Relaxed crystal structures

Li2PbI4 (I4/mmm), relaxed in r2SCAN+rVV10:
{"group": "I4/mmm", "cell": {"a": 6.273, "c": 12.144}, "sites": [["Pb", "2a", 0, 0, 0], ["Li", "4d", 0, 0.5, 0.25], ["I", "4c", 0, 0.5, 0], ["I", "4e", 0, 0, 0.2617]]}

Pb3TeI4 (P-3m1), relaxed in r2SCAN+rVV10:
{"group": "P-3m1", "cell": {"a": 4.569, "c": 17.868}, "sites": [["Te", "1a", 0, 0, 0], ["Pb", "2d", "1/3", "2/3", 0.106], ["I", "2d", "2/3", "1/3", 0.2109], ["I", "2d", "1/3", "2/3", 0.395], ["Pb", "1b", 0, 0, 0.5]]}

Pb3Cd4Te2I10 (P-3m1), relaxed in r2SCAN+rVV10:
{"group": "P-3m1", "cell": {"a": 4.364, "c": 42.206}, "sites": [["Pb", "1a", 0, 0, 0], ["Te", "2d", "1/3", "2/3", 0.0468], ["Pb", "2d", "2/3", "1/3", 0.0938], ["I", "2c", 0, 0, 0.1409], ["I", "2d", "1/3", "2/3", 0.2207], ["Cd", "2d", "2/3", "1/3", 0.2602], ["I", "2c", 0, 0, 0.2997], ["I", "2d", "1/3", "2/3", 0.3806], ["Cd", "2c", 0, 0, 0.4201], ["I", "2d", "2/3", "1/3", 0.4596]]}

Ca4Pb3Te2I10 (P-3m1), relaxed in r2SCAN+rVV10:
{"group": "P-3m1", "cell": {"a": 4.515, "c": 42.461}, "sites": [["Pb", "1a", 0, 0, 0], ["Te", "2d", "1/3", "2/3", 0.045], ["Pb", "2d", "2/3", "1/3", 0.0901], ["I", "2c", 0, 0, 0.1349], ["I", "2d", "1/3", "2/3", 0.2141], ["Ca", "2d", "2/3", "1/3", 0.2553], ["I", "2c", 0, 0, 0.2965], ["I", "2d", "1/3", "2/3", 0.3773], ["Ca", "2c", 0, 0, 0.4185], ["I", "2d", "2/3", "1/3", 0.4597]]}

Pb5Mg2Te2I10 (P-3m1), relaxed in r2SCAN+rVV10:
{"group": "P-3m1", "cell": {"a": 4.424, "c": 42.787}, "sites": [["Pb", "1a", 0, 0, 0], ["Te", "2d", "1/3", "2/3", 0.0456], ["Pb", "2d", "2/3", "1/3", 0.0912], ["I", "2c", 0, 0, 0.1369], ["I", "2d", "1/3", "2/3", 0.2147], ["Pb", "2d", "2/3", "1/3", 0.2604], ["I", "2c", 0, 0, 0.3061], ["I", "2d", "1/3", "2/3", 0.386], ["Mg", "2c", 0, 0, 0.4228], ["I", "2d", "2/3", "1/3", 0.4596]]}
